Relaxed structures: P6/mmm YB2(11-20) on Fd-3m ZnAl2O4(110)

2 cells of YB2(11-20) on 1 of ZnAl2O4(110), with [1-100] along [1-10]; the film is strained by +4.4% and −0.1% in the plane and −0.7% along its normal. The learned potential PET-MAD placed the film on the substrate, for up to three pairs of terminations. DFT then relaxed up to 6 Å on each side of the interface, with the rest of the substrate held and the rest of the film rigid, and the same atoms of each slab alone.

The interface (28 Al, 28 B, 56 O, 14 Y and 14 Zn atoms), relaxed in r2SCAN+rVV10:
140
Lattice="5.7 0 0 0 8.0611 0 0 0 44.8" pbc="T T F"
O 2.866 4.608 6.876
O 2.851 1.198 7.359
Al 2.853 3.015 7.407
Zn 2.852 5.989 8.184
O 1.526 2.832 8.633
O 4.173 2.827 8.64
O 1.37 7.19 8.63
O 4.332 7.191 8.633
Al 1.566 0.882 8.701
Al 4.135 0.881 8.706
Zn 5.697 3.913 8.765
O 0.002 0.923 9.691
Al 0.001 7.003 9.833
O 2.848 1.16 9.982
Al 2.848 3.041 10.1
O 2.85 4.896 10.138
O 0 5.151 10.139
Zn 0 1.968 11.404
O 1.558 3.135 11.445
O 4.139 3.135 11.446
Al 1.438 5.068 11.413
Al 4.261 5.068 11.412
O 1.243 6.94 11.417
O 4.456 6.94 11.418
Zn 2.85 7.971 11.483
O 2.85 4.924 12.682
O 0 5.153 12.682
Al 2.85 3.023 12.844
Al 0 7.053 12.844
O 0 0.893 13.006
O 2.85 1.122 13.006
Al 1.425 1.008 14.269
Al 4.275 1.008 14.269
O 1.587 2.908 14.269
O 4.113 2.908 14.269
Zn 0 4.03 14.269
Zn 2.85 6.046 14.269
O 1.263 7.168 14.269
O 4.437 7.168 14.269
O 0 0.893 15.532
O 2.85 1.122 15.532
Al 2.85 3.023 15.694
Al 0 7.053 15.694
O 2.85 4.924 15.856
O 0 5.153 15.856
Zn 2.85 0 17.119
Zn 0 2.015 17.119
O 1.587 3.137 17.119
O 4.113 3.137 17.119
Al 1.425 5.038 17.119
Al 4.275 5.038 17.119
O 1.263 6.939 17.119
O 4.437 6.939 17.119
O 2.85 4.924 18.382
O 0 5.153 18.382
Al 2.85 3.023 18.544
Al 0 7.053 18.544
O 0 0.893 18.706
O 2.85 1.122 18.706
Al 1.425 1.008 19.969
Al 4.275 1.008 19.969
O 1.587 2.908 19.969
O 4.113 2.908 19.969
Zn 0 4.03 19.969
Zn 2.85 6.046 19.969
O 1.263 7.168 19.969
O 4.437 7.168 19.969
O 0 0.893 21.232
O 2.85 1.122 21.232
Al 2.85 3.023 21.394
Al 0 7.053 21.394
O 2.85 4.924 21.556
O 0 5.153 21.556
Zn 0.016 1.993 22.818
O 1.598 3.129 22.823
O 4.14 3.134 22.816
Al 1.453 5.064 22.82
Al 4.267 5.067 22.822
O 1.274 6.953 22.798
O 4.453 6.951 22.82
Zn 2.868 8.039 22.829
O 0.011 5.17 24.029
O 2.869 4.91 24.131
Al 2.895 3.028 24.203
Al 0.034 7.035 24.305
O 0.015 0.904 24.445
O 2.914 1.132 24.431
Zn 0.087 4.023 25.458
Al 1.478 0.877 25.59
O 1.629 2.84 25.607
O 1.379 7.14 25.579
O 4.423 7.188 25.636
Al 4.284 0.954 25.698
O 4.207 2.883 25.717
Zn 2.854 5.942 26.072
O 0.342 1.031 27.027
Al 2.738 3.14 26.969
O 0.385 4.905 27.144
Y 5.233 6.912 27.74
B 3.045 1.123 27.981
Y 5.203 2.97 28.078
B 3.062 4.951 28.107
B 1.291 1.028 28.258
B 1.298 4.914 28.312
Y 2.333 7.024 29.627
B 0.359 0.961 29.731
B 4.174 0.976 29.67
B 4.174 4.999 29.703
Y 2.316 2.982 29.782
B 0.36 4.985 29.782
B 3.212 0.948 31.317
B 1.318 0.953 31.336
B 3.212 5.022 31.331
Y 5.12 7.016 31.297
Y 5.113 2.981 31.352
B 1.318 5.019 31.357
B 0.378 0.969 32.967
B 4.173 0.968 32.967
Y 2.274 2.983 32.966
B 0.378 4.999 32.967
B 4.173 4.998 32.967
Y 2.274 7.014 32.966
B 1.33 0.969 34.573
B 3.221 0.968 34.571
Y 5.126 2.984 34.626
B 1.33 4.999 34.573
B 3.221 4.999 34.571
Y 5.126 7.015 34.626
Y 2.276 2.983 36.215
Y 2.276 7.013 36.215
B 0.336 0.969 36.259
B 4.22 0.966 36.261
B 0.336 4.999 36.259
B 4.22 4.996 36.261
B 1.451 0.968 37.604
B 3.102 0.971 37.6
B 1.451 4.998 37.604
B 3.102 5.002 37.6
Y 5.13 2.986 38.014
Y 5.13 7.017 38.014

The strained slab of P6/mmm YB2(11-20) alone (28 B and 14 Y atoms), relaxed in r2SCAN+rVV10:
42
Lattice="5.7 0 0 0 8.0611 0 0 0 24" pbc="T T F"
Y 5.357 2.985 7.014
Y 5.357 7.016 7.014
B 1.7 0.969 7.394
B 3.314 0.97 7.395
B 1.7 5 7.394
B 3.314 5 7.395
B 0.573 0.97 8.724
B 4.442 0.969 8.725
B 0.573 5.001 8.724
B 4.442 4.999 8.725
Y 2.507 2.985 8.76
Y 2.507 7.015 8.76
B 1.571 0.969 10.408
B 3.441 0.97 10.408
Y 5.357 2.985 10.354
B 1.571 5 10.408
B 3.441 5 10.408
Y 5.357 7.015 10.354
B 0.609 0.97 12
B 4.404 0.969 12.001
Y 2.506 2.985 11.999
B 0.609 5.001 12
B 4.404 5 12.001
Y 2.506 7.015 11.999
B 1.561 0.97 13.607
B 3.453 0.969 13.605
B 1.561 5 13.607
B 3.453 5 13.605
Y 5.357 2.986 13.659
Y 5.357 7.016 13.659
Y 2.507 2.984 15.248
Y 2.507 7.015 15.248
B 0.568 0.97 15.292
B 4.451 0.967 15.295
B 0.568 5.001 15.292
B 4.451 4.998 15.295
B 1.683 0.969 16.637
B 3.333 0.973 16.634
B 1.683 5 16.637
B 3.333 5.003 16.634
Y 5.361 2.988 17.047
Y 5.361 7.018 17.047
